Relaxed surfaces of ThRu2Si2 (Fddd)

Miller indices refer to the conventional cell with roughly a = 5.7 Å, b = 10.1 Å, c = 12.7 Å. A slab's termination, or an adsorbate's site, needn't be the most stable one. Unless it was free, the lattice is the bulk crystal's, which may come from another functional.

A (111) slab (12 Ru, 12 Si and 6 Th atoms), relaxed in r2SCAN:
30
Lattice="5.8049 0 0 1.3764 6.8319 0 0 0 28.2813" pbc="T T F"
Si 5.407 6.612 8.109
Th 4.262 3.309 8.194
Ru 1.039 4.898 8.622
Si 1.212 2.708 9.187
Ru 5.683 0.846 9.467
Ru 2.767 1.007 9.586
Si 2.835 5.957 9.782
Ru 2.878 3.785 10.603
Si 4.42 1.987 11.002
Th 5.645 5.356 11.158
Th 1.449 1.445 12.409
Si 2.65 4.718 12.754
Ru 4.312 3.047 13.042
Si 4.207 0.942 13.987
Ru 4.352 5.802 14.055
Ru 1.453 6.078 14.226
Si 6.027 4.105 14.294
Ru 5.922 2 15.239
Si 1.779 0.329 15.528
Th 2.979 3.603 15.872
Th 5.965 6.524 17.123
Si 5.813 3.06 17.28
Ru 1.551 1.263 17.678
Si 2.97 5.922 18.499
Ru 1.662 4.041 18.695
Ru 4.551 4.201 18.814
Si 3.216 2.34 19.095
Ru 3.39 0.149 19.659
Th 5.972 1.739 20.087
Si 6.203 5.268 20.172

A (101) slab (20 Ru, 20 Si and 10 Th atoms), relaxed in r2SCAN:
50
Lattice="6.9692 0 0 0 10.1405 0 0 0 27.1489" pbc="T T F"
Ru 2.595 1.416 8.073
Ru 6.08 8.725 8.073
Si 0.495 0.501 8.33
Si 3.98 9.639 8.33
Si 4.021 3.222 8.42
Si 0.536 6.918 8.42
Th 0.602 3.546 8.652
Th 4.087 6.594 8.652
Ru 5.4 1.307 8.982
Ru 1.915 8.833 8.982
Ru 5.083 3.816 10.398
Ru 1.598 6.324 10.398
Th 2.894 1.325 10.888
Th 6.378 8.816 10.888
Si 6.35 1.907 11.018
Si 2.866 8.234 11.018
Si 2.968 4.484 11.051
Si 6.453 5.657 11.051
Ru 0.825 3.765 11.537
Ru 4.309 6.375 11.537
Ru 0.432 1.274 12.984
Ru 3.917 8.866 12.984
Si 5.272 0.579 13.574
Si 1.787 3.145 13.574
Th 5.272 3.76 13.574
Th 1.787 6.38 13.574
Si 5.272 6.996 13.574
Si 1.787 9.562 13.574
Ru 3.142 1.274 14.165
Ru 6.627 8.866 14.165
Ru 2.75 3.765 15.612
Ru 6.235 6.375 15.612
Si 4.194 1.907 16.131
Si 0.607 4.484 16.098
Si 4.092 5.657 16.098
Si 0.709 8.234 16.131
Th 0.681 1.325 16.261
Th 4.166 8.816 16.261
Ru 5.461 3.816 16.751
Ru 1.977 6.324 16.751
Ru 5.144 1.307 18.167
Ru 1.66 8.833 18.167
Th 2.972 3.546 18.497
Th 6.457 6.594 18.497
Si 6.523 3.222 18.729
Si 3.039 6.918 18.729
Si 3.08 0.501 18.819
Si 6.564 9.639 18.819
Ru 0.98 1.416 19.076
Ru 4.464 8.725 19.076

A (110) slab (20 Ru, 20 Si and 10 Th atoms), relaxed in r2SCAN:
50
Lattice="5.8049 0 0 0 12.7404 0 0 0 27.3167" pbc="T T F"
Si 1.11 1.634 7.866
Si 4.012 11.106 7.866
Ru 2.746 0.116 8.67
Ru 5.649 12.625 8.67
Ru 2.612 3.046 8.869
Ru 5.514 9.695 8.869
Th 0.118 4.639 9.095
Th 3.02 8.102 9.095
Si 4.381 1.56 9.563
Si 1.479 11.18 9.563
Si 2.883 4.913 10.167
Si 5.785 7.827 10.167
Th 1.441 1.594 11.093
Ru 4.468 3.308 11.117
Ru 1.565 9.433 11.117
Th 4.343 11.146 11.093
Ru 4.408 6.299 11.254
Ru 1.506 6.441 11.254
Si 0.177 4.831 12.255
Si 3.08 7.91 12.255
Si 4.289 1.543 12.673
Si 1.386 11.197 12.673
Ru 0.075 0.09 13.658
Ru 0.075 3.002 13.658
Th 2.977 4.731 13.658
Th 0.075 8.009 13.658
Ru 2.977 9.738 13.658
Ru 2.977 12.651 13.658
Si 1.666 1.543 14.643
Si 4.568 11.197 14.643
Si 5.777 4.831 15.062
Si 2.875 7.91 15.062
Ru 1.546 6.299 16.063
Ru 4.449 6.441 16.063
Th 4.514 1.594 16.224
Ru 1.487 3.308 16.2
Ru 4.389 9.433 16.2
Th 1.611 11.146 16.224
Si 3.072 4.913 17.149
Si 0.169 7.827 17.149
Si 1.573 1.56 17.754
Si 4.476 11.18 17.754
Th 0.032 4.639 18.222
Th 2.934 8.102 18.222
Ru 3.343 3.046 18.447
Ru 0.44 9.695 18.447
Ru 3.208 0.116 18.647
Ru 0.306 12.625 18.647
Si 4.845 1.634 19.45
Si 1.943 11.106 19.45

A (100) slab (16 Ru, 16 Si and 8 Th atoms), relaxed in r2SCAN:
40
Lattice="8.1417 0 0 1.8267 7.9341 0 0 0 25.5133" pbc="T T F"
Si 8.118 2.501 7.813
Si 5.921 5.433 7.813
Ru 5.892 3.03 7.928
Ru 8.147 4.904 7.928
Th 2.035 0 8.212
Si 4.079 2.452 9.149
Si 1.819 5.482 9.149
Ru 1.774 3.042 9.203
Ru 4.123 4.893 9.203
Th 6.106 0 9.33
Th 7.02 3.967 10.396
Ru 3.2 0.884 10.628
Ru 2.698 7.05 10.628
Si 0.902 1.515 10.718
Si 4.996 6.419 10.718
Th 2.949 3.967 11.967
Ru 7.248 0.926 12.052
Si 4.932 1.449 12.078
Si 9.108 6.486 12.078
Ru 6.791 7.008 12.052
Si 8.194 2.519 13.435
Si 5.845 5.416 13.435
Th 2.035 0 13.546
Ru 5.878 3.041 13.462
Ru 8.161 4.893 13.462
Si 4.082 2.452 14.795
Si 1.815 5.482 14.795
Ru 1.785 3.083 14.885
Ru 4.113 4.851 14.885
Th 6.106 0 15.118
Th 7.02 3.967 16.183
Ru 3.21 0.926 16.31
Ru 2.688 7.009 16.31
Si 0.905 1.515 16.365
Si 4.992 6.419 16.365
Th 2.949 3.967 17.301
Ru 7.234 0.937 17.586
Ru 6.806 6.997 17.586
Si 5.008 1.466 17.7
Si 9.031 6.468 17.7
